Relaxed structures from a DFT study of B on Si's site at the perfect 60° dislocation in Si (Fd-3m)

They can include metastable forms and reference structures, such as a clean host or a free molecule. Learned potentials proposed many of the starting structures, and made any amorphous part.

The defect in the dipole's cell (BSi575, charge -1), relaxed in r2SCAN:
576
Lattice="18.2425 -18.9558 -1.0481 21.6862 18.9558 0.6063 0 0 15.3992" pbc="T T T"
Si 23.828 -0.394 -0.18
Si 25.962 0.456 -0.184
Si 17.627 -2.764 -0.061
Si 19.814 -16.202 0.009
Si 22.102 -15.403 0.022
Si 22.263 -5.921 0.049
Si 15.478 -3.602 0.006
Si 22.113 -3.555 -0.034
Si 24.32 -2.728 -0.015
Si 15.467 -15.434 0.065
Si 15.631 -13.083 0.135
Si 22.271 -13.034 0.071
Si 17.837 -12.252 0.088
Si 24.546 -12.269 0.111
Si 17.889 -9.892 0.106
Si 24.595 -9.873 0.108
Si 20.1 -9.085 0.081
Si 13.494 -6.844 0.145
Si 20.051 -6.721 0.051
Si 26.846 -6.641 0.121
Si 15.637 -5.957 0.087
Si 29.101 -3.294 0.137
Si 11.299 -3.179 0.143
Si 13.525 -9.165 0.175
Si 26.851 -9.069 0.167
Si 29.098 -5.749 0.184
Si 11.325 -9.907 0.342
Si 31.535 -2.623 0.349
Si 10.893 -0.931 0.331
Si 9.128 -6.144 0.482
Si 38.786 -0.425 0.511
Si 32.187 -0.305 0.459
Si 34.472 0.4 0.522
Si 6.913 -6.786 0.604
Si 9.144 -3.859 0.587
Si 34.932 2.735 0.728
Si 4.99 -2.749 0.755
Si 32.994 6.737 0.88
Si 5.432 -0.413 0.968
Si 7.708 0.308 1.038
Si 1.138 0.409 0.973
Si 30.547 3.787 0.968
Si 30.78 6.075 1.004
Si 8.399 2.618 1.133
Si 28.597 9.865 1.142
Si 28.975 1.194 1.164
B 28.66 3.167 1.321
Si 10.843 3.29 1.341
Si 10.843 5.745 1.295
Si 26.456 6.812 1.336
Si 13.089 9.063 1.313
Si 26.401 9.128 1.307
Si 24.305 13.061 1.349
Si 17.682 5.912 1.432
Si 24.311 5.929 1.394
Si 13.096 6.636 1.359
Si 19.894 6.708 1.43
Si 19.84 9.071 1.4
Si 15.345 9.864 1.373
Si 22.052 9.874 1.375
Si 22.098 12.234 1.394
Si 15.39 12.259 1.37
Si 17.665 13.021 1.411
Si 24.457 15.414 1.417
Si 15.628 2.726 1.494
Si 22.318 2.751 1.54
Si 17.838 3.546 1.513
Si 24.471 3.574 1.474
Si 17.827 15.39 1.461
Si 20.114 16.187 1.474
Si 13.978 -0.458 1.674
Si 20.542 -0.411 1.726
Si 27.232 -0.222 1.747
Si 16.116 0.387 1.662
Si 22.716 0.408 1.734
Si 18.748 -15.401 1.946
Si 18.76 -3.567 1.88
Si 25.567 -3.465 1.94
Si 14.377 -2.81 1.926
Si 20.943 -2.759 1.868
Si 16.509 -16.237 1.969
Si 18.926 -13.039 2.002
Si 21.166 -12.236 1.997
Si 21.222 -9.866 2.006
Si 16.793 -9.099 2.036
Si 23.461 -9.072 2.022
Si 16.738 -6.745 2.012
Si 23.43 -6.688 1.985
Si 18.922 -5.928 1.967
Si 25.665 -5.859 2.021
Si 12.365 -3.909 2.046
Si 27.811 -2.553 1.991
Si 14.57 -12.262 2.067
Si 14.609 -9.926 2.095
Si 27.975 -9.918 2.11
Si 30.23 -6.615 2.134
Si 12.434 -6.192 2.123
Si 32.52 -5.875 2.243
Si 10.234 -9.168 2.304
Si 32.634 -3.488 2.281
Si 34.983 -2.759 2.346
Si 31.104 0.748 2.264
Si 10.23 -6.868 2.366
Si 35.487 -0.426 2.435
Si 8.125 -2.953 2.547
Si 37.759 0.381 2.454
Si 5.865 -5.966 2.552
Si 5.938 -3.639 2.649
Si 33.929 3.622 2.658
Si 10.846 -0.899 2.776
Si 31.724 2.96 2.752
Si 34.052 5.947 2.774
Si 2.184 -0.401 2.898
Si 4.474 0.404 2.937
Si 8.568 -0.671 2.959
Si 4.949 2.741 2.994
Si 29.709 6.828 2.968
Si 29.696 9.127 3.038
Si 7.297 3.464 3.06
Si 27.776 3.646 3.095
Si 7.419 5.857 3.093
Si 27.569 5.98 3.214
Si 9.709 6.6 3.197
Si 11.964 9.906 3.22
Si 25.315 9.928 3.226
Si 12.152 2.624 3.322
Si 14.289 5.877 3.305
Si 16.525 6.692 3.344
Si 23.2 6.723 3.314
Si 16.484 9.072 3.308
Si 23.141 9.077 3.293
Si 18.724 9.859 3.324
Si 18.774 12.227 3.334
Si 25.346 12.255 3.261
Si 21.015 13.027 3.33
Si 25.641 2.82 3.384
Si 14.4 3.494 3.383
Si 21.184 3.557 3.444
Si 21.015 5.916 3.361
Si 21.188 15.388 3.388
Si 23.432 16.216 3.371
Si 12.691 0.304 3.502
Si 19.001 2.749 3.461
Si 17.225 -0.423 3.63
Si 19.387 0.401 3.622
Si 23.933 -0.381 3.679
Si 26.096 0.499 3.67
Si 22.117 -3.549 3.813
Si 17.637 -2.767 3.795
Si 24.332 -2.728 3.834
Si 19.815 -16.199 3.86
Si 15.446 -15.433 3.899
Si 22.098 -15.395 3.871
Si 22.27 -13.029 3.92
Si 17.835 -12.253 3.935
Si 20.1 -9.084 3.929
Si 20.053 -6.718 3.896
Si 15.641 -5.958 3.942
Si 22.266 -5.917 3.896
Si 15.491 -3.602 3.852
Si 11.221 -3.001 3.856
Si 15.623 -13.079 3.972
Si 24.544 -12.264 3.958
Si 17.887 -9.892 3.954
Si 24.594 -9.871 3.955
Si 26.85 -9.069 4.014
Si 13.512 -6.874 4.05
Si 26.843 -6.642 3.968
Si 29.092 -5.75 4.027
Si 29.086 -3.296 3.974
Si 13.541 -9.184 4.054
Si 11.336 -9.908 4.197
Si 31.504 -2.622 4.186
Si 32.032 -0.277 4.187
Si 9.137 -6.102 4.319
Si 34.382 0.412 4.32
Si 6.922 -6.761 4.446
Si 9.136 -3.802 4.411
Si 38.797 -0.431 4.365
Si 5.014 -2.75 4.622
Si 34.897 2.738 4.551
Si 33.008 6.74 4.737
Si 1.127 0.414 4.817
Si 30.798 3.782 4.775
Si 5.532 -0.425 4.859
Si 30.795 6.081 4.857
Si 7.878 0.288 4.976
Si 8.431 2.625 4.994
Si 28.601 9.886 4.984
Si 10.849 5.749 5.15
Si 26.448 6.819 5.104
Si 26.405 9.137 5.116
Si 28.688 2.98 5.213
Si 10.858 3.298 5.2
Si 24.308 5.939 5.234
Si 13.1 6.637 5.21
Si 13.09 9.063 5.165
Si 15.347 9.862 5.225
Si 22.053 9.874 5.226
Si 22.099 12.235 5.247
Si 15.393 12.255 5.223
Si 24.31 13.059 5.21
Si 15.617 2.725 5.342
Si 24.494 3.588 5.296
Si 17.679 5.908 5.283
Si 19.893 6.705 5.282
Si 19.84 9.07 5.251
Si 17.667 13.016 5.262
Si 17.831 15.383 5.311
Si 24.472 15.414 5.282
Si 20.115 16.183 5.323
Si 22.337 2.759 5.369
Si 17.833 3.54 5.365
Si 13.846 -0.503 5.497
Si 16.012 0.376 5.498
Si 22.721 0.413 5.546
Si 20.557 -0.41 5.556
Si 18.766 -3.569 5.732
Si 20.949 -2.758 5.717
Si 27.248 -0.312 5.666
Si 16.491 -16.233 5.809
Si 18.738 -15.404 5.793
Si 21.161 -12.242 5.848
Si 23.418 -6.702 5.835
Si 18.932 -5.929 5.818
Si 12.293 -3.74 5.81
Si 25.545 -3.502 5.793
Si 14.38 -2.812 5.763
Si 18.92 -13.043 5.852
Si 14.588 -12.278 5.923
Si 21.215 -9.872 5.856
Si 16.799 -9.097 5.887
Si 23.455 -9.083 5.872
Si 16.748 -6.742 5.862
Si 12.387 -6.065 5.939
Si 25.653 -5.885 5.873
Si 27.791 -2.629 5.854
Si 14.627 -9.951 5.956
Si 27.975 -9.913 5.959
Si 30.229 -6.606 5.981
Si 10.238 -9.149 6.146
Si 32.518 -5.864 6.087
Si 32.636 -3.47 6.118
Si 10.221 -6.846 6.206
Si 34.983 -2.752 6.187
Si 35.447 -0.413 6.242
Si 31.362 0.658 6.221
Si 37.739 0.385 6.284
Si 5.883 -5.962 6.408
Si 8.187 -2.954 6.42
Si 29.085 0.911 6.375
Si 5.982 -3.632 6.513
Si 33.986 3.621 6.534
Si 31.799 2.94 6.644
Si 34.067 5.948 6.631
Si 2.163 -0.397 6.73
Si 4.434 0.415 6.747
Si 4.945 2.747 6.837
Si 29.708 6.843 6.813
Si 8.768 -0.729 6.917
Si 7.296 3.48 6.901
Si 7.418 5.867 6.938
Si 29.7 9.143 6.877
Si 27.505 6.156 7.048
Si 9.708 6.607 7.045
Si 27.589 3.872 7.08
Si 23.148 9.079 7.143
Si 11.964 9.912 7.068
Si 25.337 9.893 7.076
Si 25.367 12.233 7.11
Si 12.156 2.593 7.181
Si 25.568 2.797 7.244
Si 14.399 3.484 7.238
Si 14.286 5.87 7.158
Si 21.024 5.913 7.211
Si 16.522 6.687 7.195
Si 23.209 6.726 7.164
Si 16.483 9.067 7.158
Si 18.722 9.856 7.176
Si 18.771 12.224 7.186
Si 21.011 13.024 7.181
Si 21.18 15.385 7.238
Si 23.418 16.219 7.216
Si 19.014 2.749 7.306
Si 21.203 3.554 7.288
Si 17.225 -0.418 7.445
Si 12.754 0.278 7.426
Si 23.827 -0.398 7.514
Si 19.402 0.401 7.452
Si 25.966 0.446 7.497
Si 17.63 -2.761 7.638
Si 19.808 -16.202 7.71
Si 22.098 -15.403 7.722
Si 20.05 -6.722 7.75
Si 22.261 -5.923 7.747
Si 15.48 -3.597 7.706
Si 22.11 -3.557 7.664
Si 24.318 -2.735 7.683
Si 15.471 -15.434 7.767
Si 15.63 -13.083 7.835
Si 22.27 -13.034 7.771
Si 17.837 -12.252 7.788
Si 24.545 -12.27 7.811
Si 17.888 -9.892 7.806
Si 24.593 -9.874 7.807
Si 20.099 -9.086 7.781
Si 13.5 -6.834 7.845
Si 26.844 -6.645 7.82
Si 15.642 -5.951 7.786
Si 29.095 -3.299 7.836
Si 11.299 -3.18 7.843
Si 13.538 -9.153 7.875
Si 26.85 -9.072 7.866
Si 29.097 -5.753 7.883
Si 11.339 -9.884 8.042
Si 31.536 -2.629 8.048
Si 10.892 -0.931 8.031
Si 32.218 -0.318 8.143
Si 9.128 -6.145 8.182
Si 38.783 -0.424 8.211
Si 34.494 0.398 8.215
Si 6.913 -6.789 8.304
Si 9.144 -3.86 8.287
Si 34.937 2.734 8.428
Si 4.99 -2.75 8.455
Si 30.788 3.841 8.607
Si 33.021 6.766 8.581
Si 5.431 -0.413 8.668
Si 7.707 0.308 8.738
Si 1.136 0.41 8.673
Si 30.805 6.127 8.703
Si 29.044 0.926 8.829
Si 8.399 2.618 8.832
Si 28.599 9.861 8.842
Si 28.628 3.17 9.026
Si 10.843 3.29 9.04
Si 10.842 5.745 8.995
Si 26.446 6.807 9.029
Si 13.088 9.063 9.012
Si 26.401 9.125 9.004
Si 24.309 13.052 9.048
Si 17.684 5.912 9.131
Si 24.301 5.933 9.093
Si 13.096 6.636 9.058
Si 19.898 6.706 9.13
Si 19.843 9.07 9.099
Si 15.345 9.864 9.072
Si 22.055 9.873 9.075
Si 22.099 12.232 9.094
Si 15.39 12.26 9.069
Si 17.665 13.022 9.111
Si 24.459 15.408 9.117
Si 15.635 2.726 9.194
Si 22.321 2.749 9.238
Si 17.848 3.546 9.213
Si 24.472 3.581 9.169
Si 17.827 15.392 9.161
Si 20.114 16.188 9.174
Si 13.978 -0.458 9.374
Si 20.545 -0.411 9.425
Si 27.188 -0.285 9.448
Si 16.118 0.388 9.362
Si 22.722 0.407 9.432
Si 18.742 -15.402 9.65
Si 18.76 -3.567 9.579
Si 25.547 -3.493 9.641
Si 14.378 -2.809 9.626
Si 20.944 -2.759 9.568
Si 16.5 -16.237 9.677
Si 18.923 -13.041 9.703
Si 21.163 -12.239 9.697
Si 21.218 -9.871 9.706
Si 16.793 -9.1 9.737
Si 23.456 -9.079 9.722
Si 16.738 -6.746 9.712
Si 23.421 -6.698 9.685
Si 18.923 -5.928 9.667
Si 25.656 -5.879 9.721
Si 12.366 -3.908 9.746
Si 27.787 -2.6 9.696
Si 14.569 -12.265 9.769
Si 14.609 -9.928 9.796
Si 27.974 -9.919 9.81
Si 30.229 -6.616 9.834
Si 12.435 -6.191 9.823
Si 32.519 -5.877 9.943
Si 10.236 -9.167 10.006
Si 32.635 -3.489 9.982
Si 34.982 -2.759 10.047
Si 31.157 0.715 9.965
Si 10.23 -6.866 10.067
Si 35.485 -0.426 10.141
Si 8.125 -2.954 10.247
Si 37.757 0.38 10.157
Si 5.866 -5.967 10.252
Si 5.938 -3.64 10.348
Si 33.942 3.611 10.373
Si 10.846 -0.899 10.476
Si 31.737 2.937 10.479
Si 34.048 5.942 10.478
Si 2.183 -0.401 10.597
Si 4.473 0.404 10.636
Si 8.567 -0.672 10.659
Si 4.947 2.741 10.693
Si 29.718 6.822 10.683
Si 29.698 9.125 10.74
Si 7.296 3.464 10.759
Si 7.419 5.856 10.792
Si 27.549 6.047 10.943
Si 9.708 6.6 10.896
Si 11.963 9.905 10.919
Si 25.321 9.913 10.934
Si 12.153 2.625 11.02
Si 14.29 5.878 11.004
Si 16.526 6.692 11.043
Si 23.201 6.723 11.02
Si 16.485 9.072 11.006
Si 23.143 9.077 10.994
Si 18.725 9.858 11.023
Si 18.774 12.228 11.033
Si 25.35 12.244 10.962
Si 21.016 13.027 11.029
Si 25.567 2.801 11.117
Si 14.402 3.494 11.082
Si 27.652 3.728 11.085
Si 21.017 5.914 11.063
Si 21.188 15.388 11.088
Si 23.433 16.215 11.069
Si 12.691 0.305 11.201
Si 19.011 2.75 11.164
Si 21.199 3.556 11.154
Si 17.227 -0.422 11.33
Si 19.391 0.401 11.322
Si 23.934 -0.385 11.38
Si 26.102 0.492 11.384
Si 22.114 -3.551 11.514
Si 17.638 -2.767 11.495
Si 24.329 -2.734 11.537
Si 19.814 -16.2 11.56
Si 15.436 -15.435 11.612
Si 22.098 -15.396 11.57
Si 22.269 -13.03 11.619
Si 17.833 -12.255 11.637
Si 20.098 -9.086 11.63
Si 20.051 -6.72 11.597
Si 15.641 -5.958 11.642
Si 22.264 -5.92 11.596
Si 15.491 -3.603 11.552
Si 11.221 -3.001 11.556
Si 15.62 -13.081 11.675
Si 24.543 -12.266 11.658
Si 17.886 -9.893 11.655
Si 24.593 -9.873 11.656
Si 26.849 -9.073 11.714
Si 13.512 -6.875 11.75
Si 26.84 -6.647 11.669
Si 29.09 -5.757 11.73
Si 29.079 -3.307 11.679
Si 13.54 -9.186 11.755
Si 11.335 -9.91 11.899
Si 31.5 -2.633 11.889
Si 32.036 -0.294 11.917
Si 9.136 -6.102 12.02
Si 34.381 0.411 12.029
Si 6.922 -6.762 12.146
Si 9.137 -3.802 12.111
Si 38.795 -0.431 12.068
Si 5.014 -2.75 12.321
Si 34.883 2.738 12.281
Si 33.006 6.737 12.441
Si 1.126 0.414 12.518
Si 30.791 3.771 12.497
Si 5.532 -0.424 12.558
Si 30.794 6.072 12.574
Si 7.878 0.288 12.675
Si 8.432 2.625 12.693
Si 28.601 9.885 12.688
Si 10.849 5.749 12.849
Si 26.405 9.136 12.84
Si 10.859 3.298 12.898
Si 24.307 5.94 12.941
Si 13.1 6.637 12.909
Si 26.448 6.818 12.861
Si 13.09 9.063 12.864
Si 15.347 9.862 12.924
Si 22.054 9.874 12.927
Si 22.099 12.235 12.946
Si 15.393 12.255 12.922
Si 24.311 13.058 12.909
Si 15.617 2.725 13.041
Si 24.493 3.591 13.05
Si 17.679 5.908 12.983
Si 19.894 6.704 12.984
Si 19.84 9.07 12.951
Si 17.667 13.017 12.961
Si 17.831 15.383 13.012
Si 24.473 15.413 12.98
Si 20.115 16.183 13.023
Si 22.338 2.758 13.095
Si 28.695 3.018 13.073
Si 17.834 3.54 13.064
Si 13.846 -0.503 13.197
Si 16.013 0.376 13.197
Si 20.559 -0.41 13.256
Si 22.723 0.412 13.251
Si 18.765 -3.57 13.433
Si 20.948 -2.758 13.419
Si 27.246 -0.304 13.388
Si 16.494 -16.234 13.513
Si 18.74 -15.405 13.494
Si 21.161 -12.242 13.547
Si 23.419 -6.702 13.536
Si 18.93 -5.93 13.518
Si 12.293 -3.741 13.51
Si 25.546 -3.5 13.495
Si 14.379 -2.813 13.463
Si 18.92 -13.044 13.552
Si 14.581 -12.283 13.625
Si 21.216 -9.872 13.556
Si 16.796 -9.099 13.588
Si 23.455 -9.083 13.572
Si 16.746 -6.744 13.563
Si 12.386 -6.066 13.639
Si 25.653 -5.884 13.574
Si 27.791 -2.624 13.557
Si 14.623 -9.956 13.657
Si 27.976 -9.913 13.66
Si 30.229 -6.608 13.683
Si 10.236 -9.151 13.847
Si 32.518 -5.865 13.788
Si 32.635 -3.473 13.823
Si 10.221 -6.848 13.907
Si 34.981 -2.753 13.888
Si 31.34 0.669 13.933
Si 35.44 -0.413 13.954
Si 37.735 0.384 13.988
Si 5.883 -5.961 14.107
Si 8.187 -2.953 14.12
Si 29.07 0.917 14.127
Si 5.982 -3.63 14.212
Si 33.934 3.615 14.257
Si 34.06 5.939 14.336
Si 2.164 -0.397 14.428
Si 4.435 0.415 14.446
Si 31.731 2.951 14.416
Si 4.947 2.747 14.535
Si 29.7 6.844 14.526
Si 8.768 -0.728 14.616
Si 7.297 3.48 14.6
Si 7.418 5.867 14.637
Si 29.699 9.142 14.579
Si 9.709 6.607 14.745
Si 27.521 6.095 14.787
Si 23.147 9.079 14.844
Si 11.964 9.911 14.769
Si 25.332 9.904 14.786
Si 25.364 12.241 14.813
Si 12.155 2.593 14.88
Si 14.397 3.484 14.936
Si 14.286 5.87 14.857
Si 21.023 5.914 14.913
Si 16.521 6.687 14.894
Si 23.209 6.726 14.872
Si 16.482 9.067 14.857
Si 18.721 9.856 14.874
Si 18.771 12.224 14.884
Si 21.011 13.024 14.879
Si 21.18 15.384 14.937
Si 23.418 16.22 14.913
Si 19.004 2.748 15.008
Si 25.63 2.816 14.977
Si 21.19 3.553 14.999
Si 17.224 -0.42 15.144
Si 12.754 0.278 15.125
Si 27.711 3.813 15.063
Si 19.4 0.399 15.152
